Relaxed structures: I4/mmm MoSi2(101) on R-3m CaCN2(01-12)

6 cells of MoSi2(101) on 4 of CaCN2(01-12), with [010] along [20-2-1]; the film is strained by +1.8% and −4.4% in the plane and +0.3% along its normal. The learned potential PET-MAD placed the film on the substrate, for up to three pairs of terminations. DFT then relaxed up to 6 Å on each side of the interface, with the rest of the substrate held and the rest of the film rigid, and the same atoms of each slab alone.

The strained slab of I4/mmm MoSi2(101) alone (24 Mo and 48 Si atoms), relaxed in r2SCAN+rVV10:
72
Lattice="3.6669 5.3789 0 -11.0007 5.3789 0 0 0 24" pbc="T T F"
Si -0.242 3.671 6.712
Si -4.52 4.568 6.712
Si -8.798 5.464 6.712
Si 1.592 6.361 6.712
Si -2.686 7.257 6.712
Si -6.964 8.154 6.712
Mo -2.553 3.269 7.603
Mo -6.832 4.165 7.603
Mo -0.72 5.958 7.603
Mo -4.998 6.855 7.603
Mo -9.276 7.751 7.603
Mo -7.443 10.441 7.603
Si -0.597 1.964 8.525
Si -4.875 2.861 8.525
Si 1.236 4.654 8.525
Si -3.042 5.55 8.525
Si -7.32 6.447 8.525
Si -5.486 9.136 8.525
Si -2.95 1.577 9.482
Si -1.116 4.266 9.482
Si -5.394 5.162 9.482
Si -9.672 6.059 9.482
Si -3.561 7.852 9.482
Si -7.839 8.748 9.482
Mo 0.812 2.982 10.524
Mo -3.466 3.879 10.524
Mo -7.744 4.775 10.524
Mo 2.645 5.672 10.524
Mo -1.633 6.568 10.524
Mo -5.911 7.465 10.524
Si -1.532 2.592 11.504
Si -5.81 3.489 11.504
Si 0.301 5.282 11.504
Si -3.977 6.178 11.504
Si -8.255 7.075 11.504
Si -6.421 9.764 11.504
Si 0.384 1.311 12.49
Si -3.894 2.207 12.49
Si 2.217 4 12.49
Si -2.061 4.897 12.49
Si -6.339 5.793 12.49
Si -4.505 8.483 12.49
Mo -0.133 3.615 13.458
Mo -4.411 4.511 13.458
Mo -8.689 5.408 13.458
Mo 1.701 6.304 13.458
Mo -2.577 7.201 13.458
Mo -6.855 8.097 13.458
Si -2.478 3.223 14.491
Si -6.756 4.12 14.491
Si -0.645 5.912 14.491
Si -4.923 6.809 14.491
Si -9.201 7.705 14.491
Si -7.367 10.395 14.491
Si -0.551 1.937 15.461
Si -4.83 2.833 15.461
Si 1.282 4.626 15.461
Si -2.996 5.523 15.461
Si -7.274 6.42 15.461
Si -5.441 9.109 15.461
Mo -2.875 1.534 16.378
Mo -1.041 4.224 16.378
Mo -5.319 5.12 16.378
Mo -9.597 6.017 16.378
Mo -3.486 7.81 16.378
Mo -7.764 8.706 16.378
Si 0.911 2.932 17.292
Si -3.367 3.829 17.292
Si -7.646 4.725 17.292
Si 2.744 5.622 17.292
Si -1.534 6.518 17.292
Si -5.812 7.415 17.292
